Relaxed surfaces of YInP2O8 (I-4m2)

Miller indices refer to the conventional cell with roughly a = 6.9 Å, c = 6.0 Å. A slab's termination, or an adsorbate's site, needn't be the most stable one. Unless it was free, the lattice is the bulk crystal's, which may come from another functional.

A (100) slab (3 In, 24 O, 6 P and 3 Y atoms), relaxed in r2SCAN:
36
Lattice="5.9492 0 0 0 6.8165 0 0 0 24.5349" pbc="T T F"
O 3.919 0 7.71
O 3.393 3.408 7.666
O 5.511 2.239 8.681
P 4.48 3.408 8.738
O 5.511 4.578 8.681
P 2.948 0 8.862
Y 5.863 0 8.893
O 1.946 1.193 8.864
In 1.596 3.408 8.947
O 1.946 5.624 8.864
O 3.882 0 10.122
O 3.635 3.408 10.053
O 0.466 0 11.08
O 0.993 3.408 11.06
P 1.453 0 12.267
In 4.421 0 12.267
O 2.426 1.196 12.267
O 5.025 2.196 12.267
P 0.025 3.408 12.267
Y 3.03 3.408 12.267
O 5.025 4.621 12.267
O 2.426 5.621 12.267
O 0.466 0 13.455
O 0.993 3.408 13.475
O 3.882 0 14.413
O 3.635 3.408 14.482
Y 5.863 0 15.642
In 1.596 3.408 15.588
P 2.948 0 15.673
O 1.946 1.193 15.671
O 1.946 5.624 15.671
P 4.48 3.408 15.797
O 5.511 2.239 15.854
O 5.511 4.578 15.854
O 3.919 0 16.824
O 3.393 3.408 16.869

A (101) slab (3 In, 24 O, 6 P and 3 Y atoms), relaxed in r2SCAN with the first 12 atoms held:
36
Lattice="5.664 0 0 -1.5622 5.4443 0 0 0 27.6261" pbc="T T F"
In -1.27 5.224 12.132
O 1.893 1.328 12.529
O 3.348 3.259 12.529
O 0.492 3.897 12.853
O 4.356 0.985 13.181
P 3.124 1.913 13.253
P 0.292 4.047 14.373
O -0.938 4.974 14.415
O 2.901 2.082 14.771
O 0.093 2.71 15.113
O 1.523 4.607 15.113
Y 4.687 0.736 15.494
O 1.896 0.152 7.824
O 4.479 3.58 7.824
In 2.927 2.062 8.006
O 4.615 0.79 8.42
O 1.293 3.293 8.494
P 0.01 4.259 8.507
P 4.466 0.902 9.927
O 3.227 1.836 10.113
O -0.174 4.399 10.056
O 0.037 1.461 10.663
O 2.708 5.006 10.663
Y 1.532 3.113 10.991
In 1.92 2.821 16.601
O 0.848 0.88 16.934
O 3.49 4.387 16.934
O 3.606 1.551 17.476
O 0.306 4.037 17.57
P -0.949 4.983 17.666
P 3.434 1.68 19.032
O 2.185 2.621 19.105
O -1.156 5.138 19.154
O 3.13 0.351 19.719
O 4.627 2.339 19.719
Y 0.542 3.859 19.756

A (110) slab (3 In, 24 O, 6 P and 3 Y atoms), relaxed in r2SCAN with the first 12 atoms held:
36
Lattice="5.664 0 0 -2.5396 5.0627 0 0 0 29.045" pbc="T T F"
O 2.633 1.277 12.47
O 0.492 3.786 12.47
P 2.832 0 13.31
In -1.27 2.531 13.31
O 4.062 0.394 14.15
O -0.938 4.668 14.15
O 0.33 2.163 14.865
O 2.794 2.899 14.865
Y 0 0 15.72
P 1.562 2.531 15.72
O 1.786 1.265 16.575
O 1.339 3.797 16.575
O 4.336 1.208 7.566
O -1.212 3.855 7.566
P -1.27 2.531 8.382
In 2.832 0 8.593
O 3.115 2.316 9.26
O 0.009 2.747 9.26
O 1.255 0.327 10.086
O 1.869 4.736 10.086
P 0 0 10.928
Y 1.562 2.531 10.888
O -0.203 1.268 11.777
O 3.327 3.794 11.777
O 4.582 1.255 17.289
O -1.458 3.808 17.289
In 2.832 0 18.136
P -1.27 2.531 18.126
O 3.15 2.163 18.96
O -0.026 2.9 18.96
O 1.283 0.304 19.715
O 1.842 4.759 19.715
Y 1.562 2.531 20.472
P 0 0 20.593
O -0.082 1.286 21.41
O 3.206 3.776 21.41

A (310) slab (5 In, 40 O, 10 P and 5 Y atoms), relaxed in r2SCAN with the first 24 atoms held:
60
Lattice="5.9492 0 0 -2.9746 10.7779 0 0 0 27.2741" pbc="T T F"
O 2.469 4.36 11.655
P 1.487 3.233 12.031
In 4.462 3.233 12.031
O -2.014 10.396 11.961
O 0.96 6.849 12.1
O 2.469 2.106 12.406
O 4.989 1.147 12.726
P 0 0 13.108
Y 2.975 0 13.108
O 3.48 7.169 13.059
O 0.506 3.609 13.157
O 2.014 9.631 13.491
O -0.506 8.671 13.81
O 3.935 3.929 14.117
P -1.487 7.545 14.186
In 1.487 7.545 14.186
O 0.96 0.382 14.255
O -0.506 6.418 14.562
O 2.014 5.458 14.881
O 3.48 0.702 15.215
Y 0 4.311 15.264
P 2.975 4.311 15.264
O 3.48 7.92 15.313
O 2.014 3.164 15.646
O 4.086 1.862 7.703
O 1.985 3.191 8.367
O 0.513 9.291 8.727
P 3.037 2.162 8.767
Y 0.06 2.101 8.866
O 2.101 0.953 9.174
O 2.609 10.747 9.355
O 0.976 6.067 9.822
P 1.571 9.647 9.762
O 3.972 2.594 9.968
In -1.297 9.703 9.951
O 2.607 8.526 10.077
O -0.984 7.582 10.552
O 0.509 2.841 10.908
P 0.014 6.444 10.921
Y 2.925 6.47 10.963
O 0.706 10.049 11.003
O -0.999 5.313 11.286
O -0.505 2.226 16.071
O 0.827 8.254 16.234
In 1.525 1.05 16.275
P 4.401 1.115 16.422
O 3.934 4.721 16.404
O 5.427 0.013 16.819
O -1.117 9.773 17.062
O 0.576 4.91 17.374
Y 2.8 8.627 17.391
P -0.095 8.658 17.436
O 3.359 1.475 17.474
O -1.099 7.522 17.837
O 2.294 6.625 18.251
In 4.411 5.459 18.403
O 0.867 9.053 18.521
P 1.431 5.365 18.604
O 2.587 4.42 19.039
O 0.275 5.566 19.624
